Relaxed surfaces of YZr2GaMn2N6 (Cm)

Miller indices refer to the conventional cell with roughly a = 5.8 Å, b = 10.0 Å, c = 5.4 Å, beta = 90.3°. A slab's termination, or an adsorbate's site, needn't be the most stable one. Unless it was free, the lattice is the bulk crystal's, which may come from another functional.

A (131) slab (5 Ga, 10 Mn, 30 N, 5 Y and 10 Zr atoms, net moment 0.2 μB), relaxed in r2SCAN with the first 17 atoms held:
60
Lattice="7.8533 0 0 -1.549 7.743 0 0 0 26.4357" pbc="T T F"
N 4.748 6.74 11.125
N 0.616 1.826 11.184
Ga 3.983 1.026 12.718
Mn 6.064 3.64 12.736
Mn 0.305 6.219 12.727
N 5.948 1.475 13.125
N 2.405 6.771 13.075
N 0.256 4.068 13.197
Y 2.701 4.273 13.245
Zr 0.582 1.697 13.256
Zr 4.788 6.86 13.259
N -1.075 7.38 13.533
N 2.659 2.001 13.659
N 4.832 4.83 13.718
Mn 6.069 1.48 15.261
Ga 0.345 4.03 15.251
Mn 2.426 6.643 15.27
Mn 7.536 0.073 7.99
Mn 3.987 5.325 7.971
N 1.83 0.765 8.116
Ga 1.897 2.686 8.115
N 3.794 3.246 8.186
N 5.995 5.764 8.161
Y 0.507 6.084 8.161
N 6.177 1.429 8.342
Zr 4.143 0.925 8.428
Zr 6.203 3.507 8.39
N 0.465 3.804 8.478
N 2.65 6.598 8.562
Ga 6.114 5.875 10.203
Mn 1.806 0.578 10.292
Mn 3.967 3.228 10.328
N 3.926 1.058 10.549
N 6.057 3.751 10.474
N 0.22 6.2 10.522
Y 6.39 1.231 10.738
Zr 0.548 3.872 10.823
Zr 2.67 6.427 10.774
N 2.546 4.377 10.947
N 0.285 2.052 15.435
N 4.454 7.096 15.464
N 2.302 4.495 15.602
Y -1.024 7.364 15.842
Zr 2.706 2.133 15.89
Zr 4.768 4.76 15.873
N 2.731 0.064 16.228
N 4.699 2.665 16.181
N -0.965 5.043 16.165
Mn 2.382 4.495 17.889
N 2.314 2.269 18.094
N 4.596 5.1 18.067
N -1.309 7.605 18.2
Mn 0.415 1.864 18.257
Zr -0.866 5.076 18.271
Ga 4.632 7.043 18.285
Zr 1.238 7.679 18.288
Y 4.818 2.563 18.457
N 1.027 5.677 18.627
N 4.746 0.356 18.711
N 6.992 3.071 18.714

A (010) slab (3 Ga, 6 Mn, 18 N, 3 Y and 6 Zr atoms), relaxed in r2SCAN:
36
Lattice="5.3552 0 0 -0.0404 5.7655 0 0 0 28.8502" pbc="T T F"
Mn 2.794 2.576 7.506
N 4.46 1.645 7.554
N 1.554 4.035 7.94
Zr 0.147 5.755 7.968
Y 0.052 2.811 9.303
N 4.31 4.872 9.404
N 1.401 0.817 9.497
Ga 2.413 4.853 9.506
Mn 2.424 1.945 11.147
N 1.484 3.889 11.101
Zr 5.293 5.746 11.147
N 4.392 1.836 11.167
N 4.326 4.699 12.643
Zr 5.289 2.857 12.733
N 1.444 0.996 12.807
Mn 2.367 4.773 12.8
Ga 2.343 1.912 14.425
N 4.235 2.021 14.425
N 1.408 3.707 14.425
Y 5.23 5.731 14.425
N 1.444 0.995 16.043
Zr 5.29 2.857 16.116
Mn 2.367 4.773 16.05
N 4.326 4.699 16.207
N 4.393 1.835 17.684
Mn 2.425 1.943 17.703
N 1.485 3.888 17.749
Zr 5.294 5.745 17.703
Ga 2.414 4.851 19.343
N 1.403 0.816 19.353
N 4.312 4.871 19.447
Y 0.053 2.81 19.547
N 1.555 4.034 20.91
Zr 0.149 5.754 20.882
N 4.462 1.644 21.296
Mn 2.796 2.575 21.344

A (20-1) slab (5 Ga, 10 Mn, 30 N, 5 Y and 10 Zr atoms, net moment 0.6 μB), relaxed in r2SCAN with the first 17 atoms held:
60
Lattice="7.8533 0 0 -1.5116 7.7064 0 0 0 26.5244" pbc="T T F"
N -0.002 4.152 11.237
N 2.267 6.909 11.237
Ga -1.242 7.484 12.742
Mn 2.404 2.323 12.771
Mn 4.525 4.901 12.771
N 0.359 1.798 13.118
N 4.646 7.008 13.118
Y 5.766 1.717 13.312
Zr 0.042 4.271 13.315
N 2.425 4.467 13.258
Zr 2.159 6.843 13.315
N 0.082 6.395 13.549
N 3.636 1.158 13.783
N 5.905 3.915 13.783
Mn 0.31 1.907 15.316
Ga 2.396 4.491 15.287
Mn 4.53 7.035 15.316
Mn 4.433 0.652 7.982
Mn 6.502 3.131 7.972
N 6.603 5.242 8.003
N 2.456 0.118 8.139
Y -1.468 7.676 8.166
N 4.513 2.72 8.26
N 2.238 4.609 8.287
Ga 0.707 5.753 8.317
Zr 2.25 2.475 8.403
Zr 4.388 5.031 8.414
N 0.205 2.186 8.607
N 4.246 7.089 8.615
Mn 2.347 0.15 10.326
Ga 4.493 2.796 10.305
Mn -1.044 5.433 10.252
N 2.502 2.327 10.517
N 4.595 4.83 10.516
N -1.248 7.494 10.641
Zr 0.031 2.128 10.798
Y 2.091 4.742 10.791
Zr 4.271 7.241 10.801
N 5.822 1.669 10.965
N 0.448 3.998 15.509
N 2.503 6.496 15.51
N 6.062 1.476 15.761
Zr 3.696 1.266 15.924
Zr 5.808 3.836 15.919
Y 0.115 6.365 15.917
N 3.716 3.404 16.171
N 1.675 0.907 16.318
N 5.771 5.885 16.316
Ga 6.028 1.502 17.897
N 4.04 0.968 18.124
N 6.184 3.561 18.126
Mn 0.261 4.122 18.334
N 0.302 6.205 18.316
Mn 2.35 6.652 18.332
Zr 1.503 0.875 18.357
Zr 5.764 6.054 18.358
Y 3.674 3.433 18.525
N 7.363 0.401 18.578
N 1.535 2.893 18.81
N 3.805 5.628 18.817

A (110) slab (3 Ga, 6 Mn, 18 N, 3 Y and 6 Zr atoms, net moment 1.8 μB), relaxed in r2SCAN with the first 12 atoms held:
36
Lattice="5.3552 0 0 -0.0202 5.7629 0 0 0 28.6268" pbc="T T F"
N 4.407 0.825 12.645
Y 5.317 2.885 12.642
Mn 2.437 0.968 12.662
N 1.486 4.807 12.738
Zr 5.338 0.009 14.311
Ga 2.376 3.861 14.333
N 1.486 2.007 14.355
N 4.268 3.914 14.424
N 4.387 1.037 15.852
N 1.444 4.763 15.894
Mn 2.417 0.98 15.984
Zr 5.318 2.888 15.978
Y 0.121 0.161 7.628
N 4.168 4.077 7.661
N 1.441 2.118 8.036
Mn 2.464 3.756 8.135
Zr 5.154 3.057 9.167
N 4.314 1.042 9.341
N 1.387 4.904 9.295
Ga 2.419 1.151 9.421
N 4.37 3.963 10.917
Zr 5.341 0.045 10.96
N 1.507 1.86 11.036
Mn 2.405 3.839 10.999
Y 5.295 0.022 17.594
Mn 2.433 3.806 17.568
N 1.514 1.917 17.678
N 4.392 3.709 17.693
Ga 2.403 0.995 19.233
N 1.41 4.908 19.418
N 4.291 1.047 19.48
Zr 5.326 2.991 19.464
N 1.445 1.879 20.703
Zr 0.14 0.091 20.808
Mn 2.587 3.529 20.795
N 4.421 4.101 20.979
